Relaxed structures from a DFT study of a vacancy of B next to interstitial H in BAs (F-43m)

They can include metastable forms and reference structures, such as a clean host or a free molecule. Learned potentials proposed many of the starting structures, and made any amorphous part.

A periodic cell (As128B127H, charge -2), relaxed in HSE06:
256
Lattice="-9.5423 9.5423 9.5423 9.5423 -9.5423 9.5423 9.5423 9.5423 -9.5423" pbc="T T T"
H 9.422 9.423 -8.752
As 8.329 8.33 -8.298
B 9.53 7.138 -7.134
B 7.137 9.531 -7.134
As 8.352 5.951 -5.949
As 5.95 8.353 -5.949
B 4.766 4.767 -4.766
B 9.538 4.761 -4.759
B 7.152 7.153 -4.767
B 4.76 9.54 -4.759
As 3.572 3.573 -3.573
As 8.348 3.572 -3.571
As 13.12 3.58 -3.579
As 5.961 5.962 -3.574
As 10.734 5.965 -3.578
As 3.571 8.349 -3.571
As 8.349 8.35 -3.579
As 5.964 10.735 -3.578
As 3.579 13.121 -3.579
B 4.762 2.377 -2.378
B 9.541 2.382 -2.381
B 14.314 2.391 -2.389
B 7.153 4.768 -2.381
B 11.926 4.774 -2.386
B 4.767 7.154 -2.381
B 9.54 7.157 -2.385
B 2.381 9.542 -2.381
B 7.156 9.541 -2.385
B 4.773 11.927 -2.386
B 2.39 14.316 -2.389
As 8.347 1.191 -1.19
As 13.126 1.195 -1.193
As 17.92 1.157 -1.15
As 5.958 3.575 -1.19
As 10.735 3.578 -1.192
As 3.574 5.959 -1.19
As 8.348 5.964 -1.192
As 1.19 8.348 -1.19
As 5.963 8.349 -1.192
As 3.577 10.737 -1.192
As 1.194 13.127 -1.193
As 1.156 17.922 -1.15
B 4.763 0 0
B 9.542 0 0
B 14.32 0.002 0
B 2.377 2.378 0.014
B 7.154 2.385 0.002
B 11.93 2.385 -0.001
B -0.001 4.764 0
B 4.773 4.774 0.007
B 9.542 4.771 0.001
B 2.384 7.155 0.002
B 7.158 7.16 0.003
B -0.001 9.543 0
B 4.77 9.543 0.001
B 2.384 11.931 -0.001
B 0.001 14.321 0
As 8.348 -1.19 1.191
As 13.125 -1.19 1.192
As 1.174 1.175 1.184
As 5.958 1.192 1.192
As 10.736 1.192 1.191
As 15.519 1.198 1.185
As 3.574 3.575 1.188
As 8.348 3.578 1.193
As 13.123 3.58 1.19
As 1.191 5.959 1.192
As 5.966 5.967 1.194
As 10.735 5.966 1.194
As -1.191 8.349 1.191
As 3.577 8.349 1.193
As 8.351 8.352 1.195
As 1.191 10.737 1.191
As 5.965 10.736 1.194
As -1.191 13.126 1.192
As 3.579 13.124 1.19
As 1.196 15.52 1.185
B 4.766 -2.378 2.378
B 9.54 -2.381 2.383
B 14.313 -2.385 2.388
B 2.391 0.024 2.39
B 7.154 0.002 2.385
B 11.929 -0.001 2.386
B 0.023 2.392 2.39
B 4.769 2.388 2.388
B 9.544 2.382 2.382
B 14.317 2.381 2.38
B -2.379 4.767 2.378
B 2.387 4.77 2.388
B 7.159 4.775 2.388
B 11.93 4.77 2.383
B 0.001 7.155 2.385
B 4.773 7.16 2.388
B 9.544 7.159 2.388
B -2.382 9.541 2.383
B 2.381 9.545 2.382
B 7.157 9.545 2.388
B -0.002 11.93 2.386
B 4.768 11.931 2.383
B -2.386 14.315 2.388
B 2.38 14.318 2.38
As 3.575 -3.574 3.574
As 8.349 -3.573 3.574
As 13.12 -3.579 3.579
As 1.193 -1.186 3.572
As 5.961 -1.191 3.578
As 10.735 -1.192 3.578
As -1.187 1.194 3.572
As 3.585 1.189 3.585
As 8.349 1.194 3.578
As 13.122 1.193 3.578
As -3.575 3.576 3.574
As 1.188 3.586 3.585
As 5.964 3.58 3.579
As 10.735 3.574 3.573
As -1.192 5.962 3.578
As 3.579 5.965 3.579
As 8.352 5.966 3.582
As 1.193 8.35 3.578
As -3.575 8.35 3.574
As 5.965 8.353 3.582
As -1.193 10.736 3.578
As 3.573 10.736 3.573
As -3.581 13.121 3.579
As 1.192 13.123 3.578
B 4.768 -4.767 4.768
B 9.533 -4.765 4.766
B 2.382 -2.38 4.769
B 7.154 -2.382 4.769
B 11.925 -2.387 4.774
B -0.001 0.001 4.77
B 4.779 0.008 4.78
B 9.542 0.001 4.772
B -2.381 2.383 4.769
B 2.389 2.39 4.771
B 7.159 2.389 4.774
B 11.929 2.384 4.769
B -4.768 4.769 4.768
B 0.006 4.78 4.78
B 4.775 4.776 4.775
B 9.551 4.765 4.763
B -2.383 7.156 4.769
B 2.388 7.16 4.774
B 7.166 7.167 4.778
B -4.766 9.534 4.766
B 0 9.543 4.772
B 4.764 9.552 4.763
B -2.388 11.926 4.774
B 2.383 11.93 4.769
As 8.353 -5.963 5.963
As 5.963 -3.577 5.964
As 10.732 -3.582 5.965
As 3.579 -1.19 5.963
As 8.349 -1.193 5.965
As 1.194 1.195 5.961
As 5.97 1.195 5.97
As 10.734 1.194 5.965
As -1.191 3.58 5.963
As 3.58 3.581 5.965
As 8.353 3.584 5.963
As -3.578 5.964 5.964
As 1.193 5.971 5.97
As 5.97 5.971 5.967
As 10.733 5.961 5.958
As -5.964 8.354 5.963
As -1.194 8.35 5.965
As 3.582 8.354 5.963
As 8.356 8.357 5.982
As -3.584 10.733 5.965
As 1.193 10.736 5.965
As 5.96 10.734 5.958
B 7.153 -4.772 7.154
B 11.918 -4.779 7.164
B 4.769 -2.382 7.156
B 9.54 -2.387 7.158
B 2.385 0.003 7.156
B 7.16 0.002 7.161
B 0.002 2.387 7.156
B 4.774 2.39 7.16
B 9.543 2.389 7.158
B -2.383 4.77 7.156
B 2.389 4.776 7.16
B 7.165 4.78 7.162
B -4.773 7.154 7.154
B 0.001 7.161 7.161
B 4.779 7.166 7.162
B 9.583 7.162 7.153
B -2.388 9.541 7.158
B 2.388 9.544 7.158
B 7.161 9.584 7.153
As 10.723 -5.983 8.349
As 8.349 -3.584 8.35
As 1.191 -1.189 8.35
As -1.19 1.192 8.35
As 3.579 1.195 8.35
As 1.194 3.58 8.35
As 8.367 5.982 8.342
As -3.585 8.35 8.35
As 5.98 8.368 8.342
As -5.984 10.724 8.349
As 5.956 -5.956 8.355
As 3.572 -3.57 8.35
As 5.965 -1.192 8.35
As 8.351 1.195 8.351
As -3.572 3.573 8.35
As 5.968 3.584 8.35
As -5.957 5.957 8.355
As -1.193 5.966 8.35
As 3.583 5.969 8.35
As 1.194 8.352 8.351
B 7.153 -7.152 9.506
B 4.761 -4.76 9.534
B 2.381 -2.38 9.541
B 7.158 -2.387 9.541
B 0.001 0.002 9.543
B 4.771 0.001 9.543
B -2.381 2.382 9.541
B 2.385 2.387 9.544
B 7.157 2.389 9.544
B -4.761 4.762 9.534
B 0 4.772 9.543
B 4.772 4.773 9.547
B -7.153 7.154 9.506
B -2.388 7.159 9.541
B 2.387 7.158 9.544
B 7.167 7.168 9.539
As 8.349 -5.979 10.728
As 5.964 -3.58 10.733
As 3.578 -1.192 10.736
As 1.193 1.194 10.737
As 5.964 1.194 10.736
As -1.193 3.579 10.736
As 3.578 3.58 10.737
As -3.581 5.965 10.733
As 1.193 5.965 10.736
As 5.971 5.972 10.73
As -5.98 8.35 10.728
B 4.774 -2.387 11.925
B 2.385 0 11.93
B -0.002 2.386 11.93
B 4.768 2.384 11.931
B -2.388 4.775 11.925
B 2.383 4.769 11.931
As 3.579 -3.578 13.12
As 1.192 -1.191 13.126
As -1.192 1.194 13.126
As 3.576 1.191 13.126
As -3.579 3.58 13.12
As 1.19 3.577 13.126
B 2.39 -2.388 14.313
B 0 0.001 14.32
B -2.389 2.391 14.313
B 2.375 2.377 14.323
As 1.185 1.186 15.528
B 2.376 -0.038 16.704
B -0.039 2.377 16.704

A periodic cell (As128B127H, net moment 2 μB), relaxed in DD-r2SCAN (10.7% exact exchange):
256
Lattice="-9.5466 9.5466 9.5466 9.5466 -9.5466 9.5466 9.5466 9.5466 -9.5466" pbc="T T T"
As 8.357 8.358 -8.353
B 9.547 7.161 -7.16
B 7.16 9.547 -7.16
As 8.353 5.967 -5.966
As 5.967 8.354 -5.966
B 9.546 4.774 -4.773
B 7.16 7.16 -4.773
B 4.774 9.546 -4.773
As 8.353 3.581 -3.58
As 13.125 3.581 -3.579
As 5.966 5.966 -3.581
As 10.74 5.968 -3.579
As 3.58 8.353 -3.58
As 8.355 8.355 -3.579
As 5.968 10.74 -3.579
As 3.58 13.125 -3.579
B 4.772 2.386 -2.388
B 9.546 2.387 -2.387
B 14.314 2.388 -2.381
B 7.159 4.772 -2.388
B 11.932 4.774 -2.386
B 4.772 7.159 -2.388
B 9.547 7.162 -2.384
B 2.386 9.546 -2.387
B 7.162 9.548 -2.384
B 4.774 11.933 -2.386
B 2.387 14.315 -2.381
As 3.58 1.193 -1.194
As 8.353 1.193 -1.194
As 13.124 1.194 -1.191
As 1.193 3.58 -1.194
As 5.965 3.579 -1.194
As 10.739 3.58 -1.193
As 3.578 5.966 -1.194
As 8.351 5.965 -1.193
As 1.193 8.353 -1.194
As 5.965 8.352 -1.193
As 3.58 10.74 -1.193
As 1.193 13.124 -1.191
B 0.002 0.003 0.001
B 4.773 0 0
B 9.546 0 -0.001
B 14.319 0.001 0.001
B 2.385 2.386 0
B 7.159 2.386 -0.001
B 11.932 2.387 0.001
B -0.001 4.773 0
B 4.768 4.768 -0.001
B 9.545 4.772 0
B 7.144 7.145 0
B 2.385 7.16 -0.001
B 11.931 7.159 0.002
B -0.001 9.547 -0.001
B 4.772 9.546 0
B 9.508 9.509 0.008
B 2.386 11.933 0.001
B 7.159 11.931 0.002
B 0 14.32 0.001
As 3.58 -1.193 1.194
As 8.353 -1.194 1.193
As 13.126 -1.193 1.193
As 1.194 1.194 1.194
As 5.966 1.193 1.193
As 10.74 1.193 1.193
As 15.513 1.194 1.194
As -1.194 3.581 1.194
As 3.577 3.578 1.193
As 8.353 3.579 1.192
As 13.126 3.58 1.194
As 1.192 5.967 1.193
As 5.957 5.958 1.193
As 10.738 5.964 1.195
As 8.325 8.326 1.2
As -1.194 8.354 1.193
As 3.578 8.353 1.192
As 1.192 10.741 1.193
As 5.964 10.738 1.195
As -1.194 13.127 1.193
As 3.58 13.127 1.194
As 1.193 15.513 1.194
B 4.774 -2.387 2.387
B 9.548 -2.387 2.385
B 2.387 0 2.387
B 7.16 0 2.386
B 11.933 0 2.387
B 0 2.387 2.387
B 4.772 2.386 2.386
B 9.549 2.386 2.384
B 14.32 2.387 2.387
B -2.387 4.774 2.387
B 2.385 4.773 2.386
B 7.157 4.77 2.385
B 11.933 4.772 2.388
B 9.54 7.149 2.393
B 0 7.161 2.386
B 4.769 7.158 2.385
B 2.386 9.549 2.384
B 7.149 9.541 2.393
B -0.001 11.934 2.387
B 4.772 11.934 2.388
B 2.386 14.32 2.387
As 3.58 -3.58 3.58
As 1.194 -1.193 3.581
As 5.967 -1.193 3.58
As 10.74 -1.194 3.58
As -1.193 1.194 3.581
As 3.579 1.194 3.58
As 8.357 1.193 3.576
As 13.127 1.193 3.58
As -3.58 3.581 3.58
As 1.193 3.58 3.58
As 5.967 3.579 3.578
As 10.741 3.579 3.58
As -1.194 5.967 3.58
As 3.578 5.968 3.578
As 8.349 5.959 3.584
As 5.959 8.349 3.584
As 10.733 8.326 3.607
As 1.192 8.358 3.576
As -1.194 10.741 3.58
As 3.578 10.741 3.58
As 8.325 10.734 3.607
As 1.193 13.127 3.58
B 4.772 -4.772 4.774
B 2.386 -2.386 4.773
B 7.16 -2.387 4.773
B 11.932 -2.386 4.773
B 0.001 0.002 4.774
B 4.773 0.002 4.774
B 9.547 0 4.773
B -2.387 2.386 4.773
B 2.388 2.389 4.774
B 7.167 2.387 4.766
B 11.934 2.386 4.774
B -4.772 4.772 4.774
B 0.002 4.774 4.774
B 4.774 4.775 4.768
B 9.548 4.77 4.775
B 11.933 7.145 4.789
B -2.387 7.16 4.773
B 2.386 7.168 4.766
B 7.158 7.158 4.775
B 0 9.547 4.773
B 4.769 9.548 4.775
B 9.54 9.541 4.784
B -2.387 11.933 4.773
B 2.385 11.934 4.774
B 7.144 11.934 4.789
As 8.351 -5.966 5.968
As 5.966 -3.578 5.967
As 10.74 -3.581 5.965
As 3.581 -1.19 5.968
As 8.353 -1.193 5.966
As 1.195 1.195 5.968
As 5.977 1.195 5.956
As 10.74 1.193 5.967
As -1.191 3.581 5.968
As 3.585 3.585 5.96
As 8.355 3.579 5.966
As -3.579 5.966 5.967
As 1.195 5.978 5.956
As 5.966 5.966 5.967
As 10.74 5.958 5.976
As 8.349 8.349 5.974
As -5.967 8.352 5.968
As -1.194 8.354 5.966
As 3.578 8.356 5.966
As -3.581 10.74 5.965
As 1.192 10.741 5.967
As 5.957 10.74 5.976
B 4.787 2.391 7.146
B 2.39 4.787 7.146
B 9.545 -7.16 7.161
B 7.159 -4.772 7.161
B 11.932 -4.774 7.159
B 4.771 -2.383 7.162
B 9.546 -2.387 7.159
B 2.388 0.014 7.168
B 7.159 0.002 7.16
B 0.013 2.389 7.168
B 9.547 2.386 7.161
B -2.383 4.771 7.162
B 7.165 4.775 7.159
B -4.772 7.159 7.161
B 0.002 7.159 7.16
B 4.774 7.165 7.159
B 9.548 7.158 7.164
B -7.16 9.546 7.161
B -2.387 9.547 7.159
B 2.385 9.547 7.161
B 7.157 9.548 7.164
As 3.608 1.216 8.325
As 1.216 3.609 8.325
As 5.973 3.585 8.348
As 3.585 5.974 8.348
As 8.353 -8.352 8.355
As 5.965 -5.966 8.355
As 3.579 -3.579 8.354
As 8.353 -3.58 8.353
As 1.195 -1.19 8.359
As 5.965 -1.19 8.352
As -1.19 1.196 8.359
As 8.353 1.194 8.354
As -3.579 3.579 8.354
As -5.966 5.966 8.355
As -1.191 5.966 8.352
As 8.355 5.968 8.355
As -8.353 8.353 8.355
As -3.58 8.353 8.353
As 1.193 8.354 8.354
As 5.967 8.356 8.355
B 7.159 -7.159 9.548
B 4.772 -4.772 9.547
B 7.16 -2.386 9.547
B 4.765 0.014 9.545
B 7.159 2.389 9.545
B -4.773 4.773 9.547
B 0.013 4.766 9.545
B 4.787 4.787 9.543
B -7.159 7.16 9.548
B -2.387 7.161 9.547
B 2.388 7.16 9.545
B 7.167 7.168 9.547
H 1.937 1.938 9.995
As 5.965 -3.578 10.74
As 3.574 -1.19 10.738
As 5.965 1.195 10.738
As -1.19 3.575 10.738
As 3.608 3.609 10.717
As -3.579 5.966 10.74
As 1.195 5.966 10.738
As 5.977 5.978 10.738
As 1.08 1.08 10.853
B 4.771 -2.384 11.932
B 7.159 0.002 11.932
B 4.765 2.389 11.92
B -2.385 4.771 11.932
B 2.388 4.766 11.92
B 7.159 4.774 11.931
B 4.773 7.159 11.931
B 2.379 -0.038 11.972
B -0.039 2.379 11.972
As 3.58 -3.581 13.128
As 5.965 -1.191 13.125
As 3.574 1.196 13.123
As -3.582 3.58 13.128
As 1.195 3.575 13.123
As 5.965 3.581 13.124
As -1.192 5.966 13.125
As 3.581 5.966 13.124
B 4.771 0.001 14.318
B 2.384 2.385 14.321
B 0.001 4.771 14.318
B 4.771 4.771 14.316
As 1.191 1.192 15.516
As 3.579 3.579 15.512

A periodic cell (As128B127H, charge -1, net moment 1 μB), relaxed in DD-r2SCAN (10.7% exact exchange):
256
Lattice="-9.5466 9.5466 9.5466 9.5466 -9.5466 9.5466 9.5466 9.5466 -9.5466" pbc="T T T"
As 8.358 8.36 -8.352
B 9.546 7.161 -7.159
B 7.163 9.55 -7.156
As 8.35 5.966 -5.968
As 5.968 8.357 -5.964
B 11.935 7.143 -4.786
B 7.161 7.162 -4.771
B 4.777 9.551 -4.769
As 5.965 5.966 -3.583
As 10.738 5.963 -3.582
As 3.581 8.358 -3.576
As 8.357 8.355 -3.575
As 5.973 10.742 -3.574
As 3.581 13.126 -3.577
B 14.318 2.386 -2.385
B 2.388 4.773 -2.389
B 7.157 4.773 -2.388
B 11.933 4.77 -2.389
B 4.775 7.162 -2.386
B 9.549 7.157 -2.383
B 2.387 9.549 -2.383
B 7.169 9.552 -2.378
B 4.777 11.935 -2.384
B 2.385 14.316 -2.382
As 3.578 1.194 -1.196
As 8.35 1.195 -1.195
As 13.125 1.195 -1.192
As 1.197 3.578 -1.195
As 5.963 3.579 -1.195
As 10.738 3.58 -1.194
As 3.58 5.966 -1.194
As 8.35 5.964 -1.193
As 13.127 5.962 -1.194
As 1.193 8.353 -1.193
As 5.971 8.352 -1.191
As 10.74 8.35 -1.186
As 3.582 10.74 -1.192
As 1.191 13.125 -1.19
B 0.004 0.004 0.001
B 4.77 0.003 -0.001
B 9.544 0.004 -0.001
B 14.321 0.004 0.002
B 2.387 2.385 0
B 7.157 2.387 0
B 11.932 2.387 0.001
B 0.006 4.768 0
B 4.768 4.769 0.001
B 9.544 4.771 0.001
B 7.151 7.148 0.006
B 2.387 7.16 0
B 11.933 7.153 0
B 4.776 9.547 0.001
B 9.542 9.53 0.03
B 2.386 11.932 -0.001
As 3.579 -1.193 1.194
As 8.35 -1.188 1.193
As 13.127 -1.188 1.194
As 1.195 1.194 1.195
As 5.963 1.195 1.194
As 10.738 1.195 1.194
As 15.516 1.195 1.196
As -1.191 3.579 1.195
As 3.577 3.578 1.195
As 8.35 3.579 1.194
As 13.127 3.58 1.195
As 1.194 5.966 1.194
As 5.959 5.96 1.194
As 10.738 5.964 1.195
As 8.345 8.339 1.193
As 3.58 8.354 1.193
As 1.191 10.741 1.191
As 5.972 10.739 1.193
As 3.581 13.124 1.19
As 1.192 15.513 1.193
B 9.546 -2.377 2.387
B 14.32 -2.38 2.389
B 2.387 0 2.389
B 7.158 0.002 2.386
B 11.934 0.004 2.389
B 0.002 2.387 2.391
B 4.77 2.386 2.389
B 9.545 2.387 2.388
B 14.323 2.388 2.39
B -2.385 4.772 2.389
B 2.386 4.773 2.39
B 7.155 4.77 2.39
B 11.932 4.771 2.389
B -0.001 7.161 2.387
B 4.771 7.158 2.388
B 9.542 7.153 2.391
B 7.161 9.542 2.388
B 2.386 9.55 2.383
B -0.004 11.934 2.384
B 4.776 11.932 2.383
B 2.387 14.315 2.381
As 13.122 -3.57 3.581
As 1.194 -1.195 3.583
As 5.968 -1.194 3.579
As 10.74 -1.188 3.583
As -1.189 1.195 3.587
As 3.579 1.193 3.585
As 8.352 1.194 3.581
As 13.128 1.195 3.583
As -3.575 3.58 3.586
As 1.195 3.58 3.586
As 5.962 3.579 3.585
As 10.738 3.579 3.583
As -1.193 5.966 3.583
As 3.578 5.968 3.583
As 8.35 5.963 3.583
As 13.126 5.964 3.583
As 10.74 8.339 3.588
As 1.192 8.36 3.575
As 5.966 8.353 3.58
As -1.2 10.741 3.575
As 3.581 10.742 3.577
As 1.191 13.126 3.577
As 3.581 15.504 3.571
B 7.162 -2.39 4.771
B 11.935 -2.378 4.778
B 0.006 0.003 4.782
B 4.773 -0.005 4.773
B 9.547 0.002 4.775
B -2.378 2.39 4.783
B 2.388 2.387 4.781
B 7.158 2.384 4.775
B 11.933 2.387 4.776
B -4.772 4.773 4.776
B 0.004 4.776 4.781
B 4.768 4.772 4.78
B 9.543 4.77 4.778
B 11.927 7.148 4.782
B -2.389 7.162 4.772
B 2.383 7.171 4.767
B 7.158 7.158 4.775
B 4.772 9.549 4.772
B 9.545 9.542 4.772
B -0.004 9.55 4.769
B -2.396 11.936 4.764
B 2.386 11.933 4.77
B 7.157 11.927 4.776
B -0.003 14.319 4.771
B 4.776 14.314 4.768
As 3.581 -1.219 5.949
As 5.97 -3.588 5.963
As 10.741 -3.579 5.963
As 8.354 -1.194 5.965
As 1.204 1.192 5.983
As 5.963 1.194 5.97
As 10.739 1.195 5.97
As -1.175 3.579 5.985
As 3.57 3.587 5.979
As 8.348 3.579 5.971
As -3.577 5.966 5.968
As 1.195 5.982 5.963
As 5.963 5.969 5.97
As 10.739 5.96 5.974
As -1.196 8.357 5.965
As 3.579 8.36 5.964
As 8.353 8.353 5.967
As -3.586 10.742 5.96
As 1.191 10.742 5.964
As 5.965 10.742 5.968
As -1.2 13.126 5.961
As 3.58 13.125 5.965
B 2.402 -0.04 7.137
B 7.165 -4.779 7.157
B 4.778 -2.399 7.155
B 9.549 -2.389 7.159
B 7.16 -0.005 7.16
B 0.037 2.396 7.198
B 4.767 2.388 7.166
B 9.544 2.386 7.163
B -2.379 4.775 7.165
B 2.375 4.797 7.162
B 7.153 4.772 7.165
B -4.774 7.162 7.158
B -0.002 7.166 7.159
B 4.773 7.171 7.16
B 9.545 7.158 7.162
B 7.161 9.549 7.16
B -2.392 9.551 7.156
B 2.385 9.551 7.159
B -4.777 11.935 7.156
B -0.004 11.934 7.157
As 3.616 1.119 8.317
As 3.584 5.983 8.349
As 8.356 -8.352 8.352
As 5.968 -5.968 8.353
As 8.361 -3.59 8.352
As 5.984 -1.219 8.352
As -1.173 1.192 8.368
As 8.348 1.193 8.354
As -3.573 3.579 8.356
As 1.241 3.619 8.395
As 5.954 3.587 8.363
As -5.966 5.966 8.353
As -1.194 5.977 8.357
As 8.35 5.968 8.355
As -8.353 8.354 8.353
As -3.584 8.358 8.352
As 1.192 8.359 8.353
As 5.969 8.36 8.354
H 2.531 1.558 9.402
B 7.163 -7.16 9.547
B 4.775 -4.776 9.546
B 7.172 -2.403 9.544
B 4.796 -0.04 9.531
B 9.544 0 9.546
B -2.377 2.388 9.549
B 7.151 2.387 9.545
B -4.771 4.773 9.545
B 0.006 4.788 9.539
B 9.543 4.773 9.547
B -7.161 7.16 9.546
B -2.391 7.168 9.544
B 2.386 7.168 9.547
B 7.166 7.171 9.55
B 4.771 4.797 9.558
As 5.968 -3.584 10.741
As 3.573 -1.196 10.74
As 8.35 -1.195 10.739
As 1.203 1.193 10.73
As 5.95 1.192 10.729
As -1.179 3.579 10.738
As 3.538 3.619 10.692
As 8.347 3.58 10.738
As -3.577 5.967 10.739
As 1.189 5.979 10.744
As 5.97 5.982 10.738
B 4.769 -2.389 11.931
B 2.357 -0.017 11.937
B 7.151 0.003 11.927
B 0.002 2.368 11.931
B 4.735 2.396 11.896
B -2.381 4.77 11.927
B 2.394 4.788 11.927
B 7.152 4.776 11.929
B -4.773 7.158 11.931
As 5.961 -1.192 13.123
As -1.194 1.195 13.127
As 3.565 1.192 13.106
As -3.575 3.577 13.123
As 1.195 3.579 13.112
As 5.948 3.579 13.108
As -1.19 5.966 13.123
B 4.764 0.006 14.31
B 2.384 2.388 14.31
B 0.005 4.77 14.313
B 4.768 4.775 14.312
As 3.577 -1.194 15.509
As 1.194 1.193 15.507
As -1.19 3.577 15.508
As 3.577 3.579 15.506
B 2.385 0 16.704
B 0.003 2.386 16.704
